Relaxed structures from a DFT study of an ordered monolayer of the carboxylic acid C12H24O3 (R-COOH → RCOO* + ½ H2, R = 11-hydroxyundecyl) on bare W(110)

They can include metastable forms, forms that only their symmetry keeps from distorting, and reference structures, such as a clean host or a free molecule. Many lattices were held, and may come from another functional. Learned potentials proposed many of the starting structures, and made any amorphous part.

A slab (12 C, 23 H, 3 O and 12 W atoms), relaxed in rev-vdW-DF2 with the first 6 atoms held:
50
Lattice="0.9126 5.1624 0 -3.6504 2.5812 0 0 0 42" pbc="T T F"
W -1.825 1.291 1
W -2.738 3.872 1
W 0 3.872 1
W 0 0 3.235
W -0.913 2.581 3.235
W -1.825 5.162 3.235
W -2.738 3.872 5.453
W 0.004 3.876 5.499
W -0.916 6.449 5.499
W -0.912 2.582 7.585
W 0.002 0.02 7.753
W -1.826 5.146 7.751
O -2.004 5.367 9.832
O -2.55 7.55 9.849
C -2.27 6.456 10.452
H 0.242 2.005 12.009
C -2.258 6.417 11.954
H -3.219 2.285 12.342
H -0.722 3.464 12.298
H -1.293 5.979 12.266
C 0.248 2.982 12.527
C 0.41 2.784 14.035
H -0.791 0.988 14.166
H -2.265 4.873 14.225
H -1.674 2.47 14.549
H 0.473 3.771 14.535
C -0.699 1.961 14.688
C -0.458 1.708 16.177
H -3.132 3.781 16.304
H -0.754 5.079 16.295
H -0.361 2.677 16.705
H -1.613 6.555 16.746
C -0.639 6.035 16.844
C -0.362 5.739 18.318
H -1.559 3.943 18.418
H 0.613 5.221 18.409
H -1.157 1.53 18.869
H -2.425 5.406 18.894
C -1.447 4.891 18.982
H -2.278 2.706 20.457
H -0.167 4.11 20.544
C -1.17 4.572 20.452
H -3.215 4.101 21.013
H -1.134 5.509 21.039
C -2.213 3.631 21.059
C -1.896 3.245 22.499
H -0.875 2.827 22.559
O -2.761 2.21 23.001
H -3.635 2.6 23.19
H -1.924 4.136 23.156

A slab (12 C, 23 H, 3 O and 12 W atoms), relaxed in rev-vdW-DF2 with the first 6 atoms held:
50
Lattice="0.9126 5.1624 0 -3.6504 2.5812 0 0 0 42" pbc="T T F"
W -1.825 1.291 1
W -2.738 3.872 1
W 0 3.872 1
W 0 0 3.235
W -0.913 2.581 3.235
W -1.825 5.162 3.235
W -2.738 3.873 5.454
W 0.004 3.876 5.501
W -0.916 6.449 5.501
W -0.915 2.58 7.588
W 0 0.018 7.753
W -1.827 5.144 7.755
O -2.052 5.355 9.847
O -2.591 7.538 9.837
C -2.369 6.436 10.453
H -0.145 2.109 12
C -2.512 6.428 11.951
H 0.398 4.623 12.21
H -2.11 4.336 12.363
H -1.551 6.77 12.387
C -2.912 5.076 12.543
C 0.433 2.611 14.037
H -0.864 0.881 14.15
H -0.368 3.363 14.186
H -2.834 3.129 14.585
H -2.331 5.595 14.567
C 0.008 1.297 14.694
C -0.351 1.453 16.172
H -1.16 2.204 16.274
H -0.732 4.883 16.284
H -3.134 4.455 16.719
C 0.127 5.311 16.839
H -2.71 7.144 16.751
C -0.255 5.477 18.31
H -1.553 3.752 18.417
H -1.07 6.222 18.396
H -0.311 0.745 18.865
H 0.118 3.421 18.883
C -0.692 4.171 18.975
C -1.076 4.327 20.449
H -2.474 2.667 20.467
H -1.842 5.122 20.547
H -0.841 2.241 21.002
H -0.199 4.671 21.029
C -1.614 3.032 21.058
C -2.064 3.202 22.504
H -2.799 4.024 22.574
O -2.744 2.041 23.017
H -1.207 3.474 23.15
H -1.168 6.51 23.194

A slab (12 C, 23 H, 3 O and 12 W atoms), relaxed in rev-vdW-DF2 with the first 6 atoms held:
50
Lattice="0.9126 5.1624 0 -3.6504 2.5812 0 0 0 42" pbc="T T F"
W -1.825 1.291 1
W -2.738 3.872 1
W 0 3.872 1
W 0 0 3.235
W -0.913 2.581 3.235
W -1.825 5.162 3.235
W -1.822 1.295 5.5
W -2.741 3.868 5.5
W 0 3.871 5.454
W -1.826 5.161 7.586
W -0.913 2.599 7.756
W -2.739 7.726 7.75
O -0.188 0.197 9.829
O -0.746 2.377 9.851
C -0.471 1.28 10.453
C -0.436 1.254 11.953
H -1.921 4.014 11.987
H -1.309 1.801 12.348
H 0.395 5.364 12.269
H -2.774 5.529 12.322
C -2.79 4.442 12.522
C -2.681 4.157 14.021
H -2.719 3.059 14.176
H -0.527 4.331 14.152
H 0.076 1.977 14.539
H -1.395 5.806 14.6
C -1.421 4.701 14.691
H -1.35 3.196 16.239
C -1.321 4.302 16.163
H -2.819 7.08 16.292
H -2.218 4.661 16.705
H -0.97 0.765 16.835
C -0.065 4.819 16.861
H 0.07 3.234 18.324
C 0.059 4.342 18.308
H -2.36 2.025 18.433
H -0.845 4.641 18.873
H -3.293 3.397 19.04
C -2.348 7.452 19.021
H -2.106 5.82 20.421
C -2.194 6.924 20.447
H -0.978 2.172 20.573
H 0.538 4.552 21.026
C -1.894 2.354 21.165
H -2.007 3.451 21.251
H -0.637 5.845 22.501
C -1.691 1.78 22.554
O -0.524 2.411 23.125
H -2.585 1.97 23.181
H -0.289 1.942 23.946

A slab (24 C, 46 H, 6 O and 28 W atoms), relaxed in rev-vdW-DF2 with the first 14 atoms held:
104
Lattice="0 7.7436 0 -6.3882 2.5812 0 0 0 42" pbc="T T F"
W -1.825 1.291 1
W -5.476 3.872 1
W -2.738 3.872 1
W 0 3.872 1
W -3.65 6.453 1
W -0.913 6.453 1
W -4.563 9.034 1
W 0 0 3.235
W -3.65 2.581 3.235
W -0.913 2.581 3.235
W -4.563 5.162 3.235
W -1.825 5.162 3.235
W -5.476 7.744 3.235
W -2.738 7.744 3.235
W -1.828 1.293 5.48
W -5.457 3.855 5.503
W -2.746 3.881 5.483
W -6.376 6.44 5.489
W -0.907 6.439 5.473
W -3.662 6.466 5.489
W -4.577 9.054 5.506
W -0.946 2.588 7.605
W -1.828 5.159 7.629
W -2.717 7.737 7.603
W -4.544 5.165 7.735
W -5.491 7.733 7.73
W -0.028 7.753 7.748
W -3.623 2.566 7.804
O -6.164 2.583 9.783
O -4.785 5.351 9.831
O -5.292 7.538 9.826
O -3.927 2.544 9.892
C -5.067 6.439 10.445
C -5.076 2.548 10.457
H -0.996 4.173 11.687
H -0.944 8.034 11.825
H -0.572 2.476 11.912
C -5.255 6.408 11.934
C -5.215 2.517 11.957
H -0.526 6.348 12.032
H -4.901 3.505 12.343
C -0.336 3.497 12.263
H -4.996 7.396 12.348
H -4.578 5.66 12.38
C -0.264 7.363 12.379
H -4.483 9.54 12.364
H -2.738 4.016 13.443
H -2.644 7.885 13.512
H -2.367 2.332 13.814
C -0.638 3.636 13.754
H -2.287 6.202 13.896
C -0.552 7.5 13.87
C -2.104 3.372 14.086
H -0.368 4.657 14.085
H -0.283 0.775 14.21
C -2.029 7.242 14.174
H -6.378 5.533 14.337
H -6.307 9.391 14.462
H -4.533 4.063 15.182
H -4.493 7.935 15.199
H -4.222 2.381 15.608
C -2.453 3.627 15.551
H -4.195 6.256 15.649
C -2.422 7.501 15.625
H -2.164 4.66 15.821
C -3.934 3.419 15.858
C -3.911 7.298 15.894
H -2.14 8.535 15.901
H -1.842 2.968 16.199
H -1.831 6.845 16.295
H -6.362 4.245 16.877
H -6.363 8.123 16.861
H -6.136 2.556 17.327
C -4.312 3.724 17.306
H -6.132 6.442 17.34
C -4.317 7.619 17.331
C -5.808 3.584 17.573
H -3.994 4.751 17.564
C -5.815 7.476 17.575
H -4.001 8.648 17.585
H -3.755 3.058 17.991
H -3.77 6.959 18.032
H -1.795 2.044 18.486
H -1.893 5.743 18.468
C -6.209 3.924 19.009
H -1.658 4.064 18.953
C -6.239 7.825 19.002
H -1.761 8.096 18.975
C -1.335 1.345 19.209
C -1.359 5.099 19.191
H -5.91 8.851 19.248
H -5.802 4.92 19.27
H -5.726 3.215 19.708
H -5.706 7.165 19.714
C -1.758 1.762 20.616
C -1.838 5.422 20.593
O -3.165 2.019 20.715
H -3.292 2.995 20.661
O -3.199 4.932 20.717
H -1.815 6.51 20.779
H -1.179 2.653 20.927
H -1.511 0.962 21.339
H -1.192 4.933 21.347
H -3.579 5.27 21.549

A slab (24 C, 46 H, 6 O and 28 W atoms), relaxed in rev-vdW-DF2 with the first 14 atoms held:
104
Lattice="4.563 10.3248 0 -3.6504 2.5812 0 0 0 42" pbc="T T F"
W -1.825 1.291 1
W -2.738 3.872 1
W 0 3.872 1
W -0.913 6.453 1
W 1.825 6.453 1
W 0.913 9.034 1
W 3.65 9.034 1
W 0 0 3.235
W -0.913 2.581 3.235
W -1.825 5.162 3.235
W 0.913 5.162 3.235
W 0 7.744 3.235
W 2.738 7.744 3.235
W 1.825 10.325 3.235
W -2.741 3.874 5.461
W -0.003 3.873 5.46
W -0.906 6.46 5.505
W 1.823 6.451 5.508
W 0.922 9.03 5.462
W 3.656 9.038 5.513
W 2.732 11.609 5.51
W -0.888 2.586 7.607
W -1.829 5.124 7.599
W 2.719 7.749 7.607
W 0.012 0.039 7.772
W 0.886 5.136 7.758
W 0.024 7.747 7.76
W 1.816 10.3 7.771
O 1.183 4.901 9.807
O 1.081 12.723 9.846
O -0.233 7.68 9.87
O 1.596 10.534 9.861
C -1.352 7.436 10.438
C 1.296 11.622 10.468
H 1.097 2.614 11.747
H 2.576 8.92 11.653
H 0.133 4.088 11.759
C -1.397 7.027 11.89
H -0.306 9.934 11.944
C 1.078 11.6 11.953
H -0.456 6.501 12.127
C 1.013 3.61 12.226
C 3.345 8.411 12.266
H 1.13 12.636 12.326
H 1.871 11.009 12.443
H 2.259 5.371 12.5
H -1.369 3.267 13.449
H 0.851 8.476 13.495
H -0.533 1.728 13.677
C 0.762 3.469 13.725
H 1.573 6.892 13.777
C 2.998 8.521 13.751
C -0.566 2.777 14.034
C 1.622 7.953 14.093
H 3.039 9.585 14.059
H 0.748 4.479 14.183
H -2.057 5.508 14.216
H 0.121 10.588 14.355
H -3.07 2.679 15.218
H -0.871 7.937 15.316
C -0.932 2.81 15.516
H 2.275 11.447 15.513
H -0.096 6.372 15.576
C 1.274 8.042 15.577
C -2.289 2.185 15.828
H -0.933 3.864 15.861
C -0.084 7.43 15.909
H 1.29 9.103 15.898
H -0.145 2.303 16.106
H 2.06 7.537 16.171
H 3.407 9.914 17.023
H 1.065 4.769 17.111
C -2.665 2.276 17.306
H -1.777 5.798 17.333
H 0.53 10.933 17.296
C -0.447 7.492 17.392
H -2.658 3.34 17.615
C 0.537 11.991 17.625
C 1.857 4.264 17.697
H -0.46 8.549 17.721
H -1.889 1.781 17.918
H 0.342 7 17.99
H -0.655 4.04 18.842
H 1.672 9.291 18.813
H 0.22 2.512 18.988
H 2.509 7.746 19.005
C 3.81 9.473 19.106
C 1.471 4.267 19.177
C 0.15 3.533 19.408
C 2.474 8.785 19.383
H 3.76 10.527 19.441
H 1.392 5.308 19.547
H 0.957 11.574 19.706
H -1.375 6.37 19.768
H -2.211 3.082 20.716
H 0.135 8.446 20.82
C -0.263 3.416 20.869
C 2.095 8.738 20.857
O -1.43 2.591 21.036
O 0.922 7.938 21.091
H -0.417 4.417 21.316
H 1.969 9.76 21.263
H 2.897 8.258 21.444
H 0.528 2.92 21.456

A slab (24 C, 46 H, 6 O and 28 W atoms), relaxed in rev-vdW-DF2 with the first 14 atoms held:
104
Lattice="0 7.7436 0 -6.3882 2.5812 0 0 0 42" pbc="T T F"
W -1.825 1.291 1
W -5.476 3.872 1
W -2.738 3.872 1
W 0 3.872 1
W -3.65 6.453 1
W -0.913 6.453 1
W -4.563 9.034 1
W 0 0 3.235
W -3.65 2.581 3.235
W -0.913 2.581 3.235
W -4.563 5.162 3.235
W -1.825 5.162 3.235
W -5.476 7.744 3.235
W -2.738 7.744 3.235
W -1.825 1.287 5.476
W -5.466 3.883 5.496
W -2.751 3.866 5.492
W -0.004 3.873 5.504
W -0.902 6.43 5.472
W -3.652 6.463 5.48
W -4.574 9.046 5.503
W -2.769 7.766 7.605
W -0.899 2.544 7.658
W -3.585 2.587 7.703
W -4.558 5.173 7.719
W -1.795 5.175 7.701
W -0.085 7.725 7.707
W -5.433 7.69 7.785
O -4.298 3.922 9.381
C -5.714 3.891 9.623
O -6.154 2.593 9.667
O -1.574 5.226 9.757
O -5.726 7.767 9.864
C -0.485 5.329 10.424
H -1.737 2.794 10.635
H -1.623 1.045 10.848
C -6.093 4.617 10.904
H -5.678 5.636 10.898
C -1.209 2.005 11.207
H -5.553 4.053 11.695
H -2.513 6.635 11.726
C -0.6 5.651 11.888
H -2.617 4.904 11.991
H -0.018 6.575 12.058
C -2.063 5.806 12.304
H -3.541 2.892 12.442
H -0.088 4.86 12.468
H -3.444 8.884 12.635
C -1.524 2.143 12.699
C -3.022 2.094 13.01
H -1.099 3.083 13.099
H -1.013 1.327 13.248
H -4.278 6.857 13.532
H -4.238 5.105 13.753
C -2.294 6.039 13.793
C -3.789 6.051 14.115
H -1.829 6.991 14.114
H -5.341 2.994 14.284
H -1.798 5.242 14.382
C -3.32 2.245 14.503
H -5.242 8.987 14.517
C -4.809 2.205 14.854
H -2.887 3.198 14.867
H -2.793 1.446 15.062
H -6.12 6.978 15.315
H -6.03 5.223 15.491
C -4.114 6.223 15.595
C -5.614 6.172 15.883
H -3.699 7.181 15.962
H -0.705 0.583 16.14
H -3.604 5.428 16.175
C -5.084 2.392 16.349
H -0.624 6.574 16.357
H -4.643 3.35 16.683
C -0.182 7.528 16.704
H -4.558 9.345 16.92
H -1.555 4.51 17.03
H -1.506 2.758 17.23
C -5.961 6.306 17.365
C -1.078 3.702 17.62
H -5.532 7.246 17.764
H -5.478 5.49 17.935
H -2.485 8.475 17.934
H -2.407 6.719 18.136
C -0.472 7.697 18.199
C -1.975 7.67 18.495
H -0.032 0.9 18.564
H -3.336 4.825 18.631
H -6.352 9.472 18.763
H -3.489 3.088 18.904
C -1.465 3.872 19.09
C -2.978 3.996 19.27
H -0.978 4.785 19.486
H -1.055 3.034 19.685
C -2.297 7.826 19.969
O -3.733 7.689 20.146
H -1.967 1.07 20.334
H -4.576 5.849 20.414
H -1.773 7.052 20.563
C -3.428 4.301 20.701
O -4.716 4.931 20.742
H -3.968 8.066 21.014
H -2.673 4.939 21.205
H -3.516 3.377 21.297

A slab (12 C, 23 H, 3 O and 16 W atoms), relaxed in rev-vdW-DF2 with the first 8 atoms held:
54
Lattice="-5.4756 0 0 -0.9126 -5.1624 0 0 0 42" pbc="T T F"
W -5.476 -3.872 1
W -2.738 -3.872 1
W -3.65 -1.291 1
W -0.913 -1.291 1
W -4.563 -2.581 3.235
W -1.825 -2.581 3.235
W -2.738 0 3.235
W 0 0 3.235
W -5.462 -3.86 5.493
W -2.75 -3.889 5.478
W -3.653 -1.299 5.494
W -0.914 -1.292 5.499
W -5.384 -0.002 7.628
W -3.633 -5.101 7.729
W -4.593 -2.597 7.738
W -1.911 -2.541 7.659
O -1.189 -0.094 9.334
O -0.642 -2.391 9.379
C -1.611 -1.407 9.593
H -3.674 -3.096 10.316
C -2.373 -1.471 10.895
H -3.089 -0.631 10.857
C -3.125 -2.755 11.22
H -2.42 -3.57 11.463
H -1.652 -1.232 11.705
H -5.523 -4.085 11.813
H -4.8 -1.697 12.064
C -4.125 -2.527 12.353
C -4.965 -3.751 12.711
H -4.3 -4.588 12.996
H -3.587 -2.176 13.257
H -1.881 -5.04 13.375
H -1.138 -2.639 13.572
C -5.944 -3.475 13.854
C -1.309 -4.685 14.255
H -5.202 -0.358 14.536
H -5.377 -3.119 14.737
H -2.76 -0.813 14.918
H -2.954 -3.573 15.114
C -2.277 -4.4 15.404
C -2.195 -0.457 15.803
H -1.525 -1.29 16.088
H -1.709 -4.029 16.28
H -4.578 -1.741 16.361
H -4.752 -4.506 16.678
C -3.181 -0.192 16.942
C -4.035 -1.418 17.268
H -3.388 -2.266 17.561
H -3.539 -5.029 17.844
H -0.212 -0.295 18.092
C -5.053 -1.16 18.362
O -5.857 -2.35 18.514
H -1.098 -2.161 19.147
H -4.543 -0.915 19.315
